Relaxed structures from a DFT study of Rh(CH2CHCHCH2)Cp adsorbed on Rh(211) precovered with 11.2 H per nm²

They can include metastable forms and reference structures, such as a clean host or a free molecule. Learned potentials proposed many of the starting structures, and made any amorphous part.

A slab (C9H31Rh121), relaxed in rev-vdW-DF2 with the first 60 atoms held:
161
Lattice="13.4753 0 0 -2.6951 13.2031 0 0 0 25" pbc="T T F"
Rh 6.738 0 6
Rh -0.27 1.32 6
Rh 6.199 2.641 6
Rh -0.808 3.961 6
Rh 5.66 5.281 6
Rh -1.347 6.601 6
Rh 5.121 7.922 6
Rh -1.887 9.242 6
Rh 4.582 10.562 6
Rh -2.426 11.883 6
Rh 2.156 0.44 6.778
Rh 8.624 1.76 6.778
Rh 1.617 3.081 6.778
Rh 8.085 4.401 6.778
Rh 1.078 5.721 6.778
Rh 7.546 7.042 6.778
Rh 0.539 8.362 6.778
Rh 7.007 9.682 6.778
Rh 0 11.002 6.778
Rh 6.468 12.323 6.778
Rh 11.05 0.88 7.556
Rh 4.043 2.2 7.556
Rh 10.511 3.521 7.556
Rh 3.504 4.841 7.556
Rh 9.972 6.161 7.556
Rh 2.965 7.482 7.556
Rh 9.433 8.802 7.556
Rh 2.426 10.122 7.556
Rh 8.894 11.443 7.556
Rh 1.887 12.763 7.556
Rh 0 0 8.334
Rh 6.468 1.32 8.334
Rh -0.539 2.641 8.334
Rh 5.929 3.961 8.334
Rh -1.078 5.281 8.334
Rh 5.39 6.601 8.334
Rh -1.617 7.922 8.334
Rh 4.851 9.242 8.334
Rh -2.156 10.562 8.334
Rh 4.312 11.883 8.334
Rh 8.894 0.44 9.112
Rh 1.887 1.76 9.112
Rh 8.355 3.081 9.112
Rh 1.347 4.401 9.112
Rh 7.816 5.721 9.112
Rh 0.808 7.042 9.112
Rh 7.277 8.362 9.112
Rh 0.27 9.682 9.112
Rh 6.738 11.002 9.112
Rh -0.269 12.323 9.112
Rh 4.312 0.88 9.89
Rh 10.78 2.2 9.89
Rh 3.773 3.521 9.89
Rh 10.241 4.841 9.89
Rh 3.234 6.161 9.89
Rh 9.702 7.482 9.89
Rh 2.695 8.802 9.89
Rh 9.163 10.122 9.89
Rh 2.156 11.443 9.89
Rh 8.624 12.763 9.89
Rh 13.191 1.315 10.634
Rh 12.65 3.962 10.645
Rh 5.647 5.283 10.649
Rh 12.116 6.596 10.624
Rh 5.107 7.92 10.647
Rh 11.573 9.235 10.638
Rh 4.571 10.561 10.643
Rh 11.035 11.884 10.624
Rh 6.719 0.003 10.651
Rh 6.188 2.644 10.65
Rh 2.134 0.44 11.418
Rh 8.603 1.764 11.428
Rh 1.591 3.072 11.415
Rh 8.065 4.407 11.429
Rh 1.058 5.717 11.417
Rh 7.519 7.039 11.433
Rh 0.516 8.341 11.421
Rh 6.975 9.676 11.421
Rh -0.028 10.993 11.406
Rh 6.431 12.318 11.428
Rh 11.036 0.862 12.192
Rh 4.038 2.203 12.201
Rh 10.503 3.534 12.201
Rh 3.506 4.844 12.189
Rh 9.975 6.161 12.201
Rh 2.945 7.475 12.198
Rh 9.426 8.817 12.202
Rh 2.414 10.114 12.186
Rh 8.891 11.448 12.187
Rh 1.878 12.763 12.197
Rh 6.434 1.325 13.037
Rh 12.897 2.622 13.017
Rh 5.898 3.967 13.033
Rh 12.39 5.31 12.974
Rh -1.619 7.926 13.011
Rh 4.812 9.235 13.049
Rh -2.157 10.585 12.979
Rh 4.256 11.872 13.041
Rh 10.772 13.16 12.998
Rh 5.355 6.606 13.052
Rh 1.338 4.423 13.736
Rh 0.228 9.679 13.729
Rh 6.74 10.989 13.749
Rh -0.316 12.278 13.735
Rh 8.859 0.435 13.784
Rh 1.848 1.737 13.784
Rh 8.358 3.115 13.786
Rh 7.831 5.739 13.8
Rh 7.292 8.404 13.772
Rh 0.689 7.018 13.851
H -0.384 3.997 14.126
H 7.113 0.086 14.207
H 0.124 1.371 14.184
H 6.591 2.743 14.194
H 6.08 5.355 14.203
H 5.537 8.024 14.205
H 4.99 10.639 14.203
Rh 9.731 7.524 14.445
Rh 4.281 0.852 14.498
Rh 10.757 2.19 14.454
Rh 3.743 3.525 14.495
Rh 3.145 6.158 14.479
Rh 2.578 8.781 14.47
Rh 9.152 10.137 14.511
Rh 2.059 11.405 14.474
Rh 8.649 12.786 14.495
Rh 10.392 4.929 14.611
H 2.528 0.489 14.949
H 1.997 3.177 14.948
H 8.567 4.545 14.947
H 7.943 7.139 14.95
H 6.847 12.391 14.922
H 8.989 1.836 14.956
Rh 11.577 9.251 15.239
H 11.653 1.087 15.416
H 4.521 2.289 15.487
H 10.945 3.514 15.501
H 3.956 4.97 15.489
H 3.277 7.564 15.54
H 2.74 10.17 15.537
H 2.299 12.805 15.518
C -0.254 6.761 15.845
H -0.746 4.68 16.126
C 12.273 5.671 16.052
H 0.775 6.411 16.081
C -0.582 8.083 16.417
C 9.45 11.641 16.399
C 10.943 5.797 16.525
H 0.317 8.704 16.549
H -2.116 12.809 16.503
C 10.848 11.855 16.622
H 8.695 12.423 16.613
H 10.541 6.797 16.721
C 9.166 10.233 16.652
H 8.197 9.87 17
C -2.029 10.651 17.045
C 10.43 9.621 17.067
H 10.546 5.022 17.188
H -1.117 7.988 17.376
H -1.029 10.58 17.471
H 10.456 8.74 17.708

A slab (C9H31Rh121), relaxed in rev-vdW-DF2 with the first 60 atoms held:
161
Lattice="13.4753 0 0 -2.6951 13.2031 0 0 0 25" pbc="T T F"
Rh 6.738 0 6
Rh -0.27 1.32 6
Rh 6.199 2.641 6
Rh -0.808 3.961 6
Rh 5.66 5.281 6
Rh -1.347 6.601 6
Rh 5.121 7.922 6
Rh -1.887 9.242 6
Rh 4.582 10.562 6
Rh -2.426 11.883 6
Rh 2.156 0.44 6.778
Rh 8.624 1.76 6.778
Rh 1.617 3.081 6.778
Rh 8.085 4.401 6.778
Rh 1.078 5.721 6.778
Rh 7.546 7.042 6.778
Rh 0.539 8.362 6.778
Rh 7.007 9.682 6.778
Rh 0 11.002 6.778
Rh 6.468 12.323 6.778
Rh 11.05 0.88 7.556
Rh 4.043 2.2 7.556
Rh 10.511 3.521 7.556
Rh 3.504 4.841 7.556
Rh 9.972 6.161 7.556
Rh 2.965 7.482 7.556
Rh 9.433 8.802 7.556
Rh 2.426 10.122 7.556
Rh 8.894 11.443 7.556
Rh 1.887 12.763 7.556
Rh 0 0 8.334
Rh 6.468 1.32 8.334
Rh -0.539 2.641 8.334
Rh 5.929 3.961 8.334
Rh -1.078 5.281 8.334
Rh 5.39 6.601 8.334
Rh -1.617 7.922 8.334
Rh 4.851 9.242 8.334
Rh -2.156 10.562 8.334
Rh 4.312 11.883 8.334
Rh 8.894 0.44 9.112
Rh 1.887 1.76 9.112
Rh 8.355 3.081 9.112
Rh 1.347 4.401 9.112
Rh 7.816 5.721 9.112
Rh 0.808 7.042 9.112
Rh 7.277 8.362 9.112
Rh 0.27 9.682 9.112
Rh 6.738 11.002 9.112
Rh -0.269 12.323 9.112
Rh 4.312 0.88 9.89
Rh 10.78 2.2 9.89
Rh 3.773 3.521 9.89
Rh 10.241 4.841 9.89
Rh 3.234 6.161 9.89
Rh 9.702 7.482 9.89
Rh 2.695 8.802 9.89
Rh 9.163 10.122 9.89
Rh 2.156 11.443 9.89
Rh 8.624 12.763 9.89
Rh 6.723 0 10.631
Rh 13.193 1.313 10.649
Rh 6.185 2.637 10.641
Rh 5.647 5.283 10.629
Rh 12.107 6.597 10.649
Rh 5.108 7.916 10.63
Rh 11.57 9.236 10.641
Rh 11.038 11.882 10.638
Rh 12.645 3.952 10.658
Rh 4.561 10.567 10.653
Rh 2.126 0.429 11.414
Rh 8.602 1.752 11.425
Rh 1.584 3.079 11.417
Rh 8.063 4.389 11.41
Rh 1.044 5.714 11.415
Rh 7.53 7.038 11.41
Rh 0.507 8.356 11.417
Rh 6.984 9.687 11.411
Rh -0.024 10.992 11.412
Rh 6.438 12.322 11.433
Rh 11.033 0.872 12.194
Rh 4.03 2.203 12.176
Rh 10.514 3.499 12.231
Rh 3.501 4.863 12.194
Rh 9.977 6.154 12.191
Rh 2.963 7.485 12.19
Rh 9.439 8.798 12.184
Rh 2.419 10.106 12.199
Rh 8.884 11.451 12.219
Rh 1.891 12.75 12.192
Rh 6.442 1.284 12.994
Rh 5.896 3.98 12.993
Rh 12.384 5.274 13.035
Rh 5.371 6.617 12.982
Rh 11.824 7.926 13.041
Rh 4.862 9.244 12.984
Rh -2.14 10.56 12.984
Rh 4.3 11.871 13.041
Rh 10.747 13.179 13.019
Rh 12.912 2.611 13.064
Rh 8.298 3.082 13.703
Rh 7.765 5.731 13.737
Rh 0.813 7.065 13.746
Rh 7.255 8.345 13.737
Rh 8.813 0.392 13.776
Rh 1.895 1.726 13.756
Rh 1.352 4.397 13.795
Rh 0.263 9.685 13.758
Rh 6.68 10.978 13.768
Rh -0.28 12.315 13.755
H 6.573 2.72 14.155
H 0.654 2.897 14.449
H 6.463 6.82 14.441
H 1.079 0.195 14.45
Rh 4.289 0.891 14.463
Rh 3.784 3.496 14.481
Rh 10.175 4.846 14.538
H 0.163 5.546 14.462
Rh 3.297 6.164 14.505
Rh 9.657 7.462 14.472
H -0.52 8.146 14.46
Rh 2.702 8.812 14.499
Rh 9.175 10.092 14.522
Rh 2.168 11.465 14.494
Rh 8.572 12.727 14.476
Rh 10.644 2.107 14.589
H 12.354 2.228 14.674
H 11.815 5.169 14.714
H 10.865 10.402 14.665
H 8.443 4.474 14.956
H 4.524 5.001 15.026
H 7.43 9.798 14.968
H 0.374 11.095 14.957
H 2.455 4.648 15.183
Rh 4.58 10.568 15.331
H 4.504 2.261 15.526
H 9.305 11.496 15.514
H 2.335 12.901 15.503
H 10.761 3.58 15.553
H 10.233 6.237 15.601
H 9.737 8.818 15.589
C 8.183 0.404 15.803
H 7.202 0.896 15.774
C 9.243 1.345 16.215
C 3.568 7.895 16.255
C 10.606 0.999 16.45
H 5.825 8.065 16.439
C 5.401 12.256 16.416
H 3.451 6.804 16.473
C 4.858 8.553 16.546
H 8.172 13.115 16.483
H 8.888 2.306 16.601
C 2.533 8.848 16.634
H 6.369 11.888 16.784
H 1.508 8.59 16.9
H 11.215 1.574 17.15
C 3.214 10.027 17.16
H 4.672 12.303 17.243
C 4.615 9.735 17.296
H 2.697 10.859 17.638
H 5.328 10.245 17.939
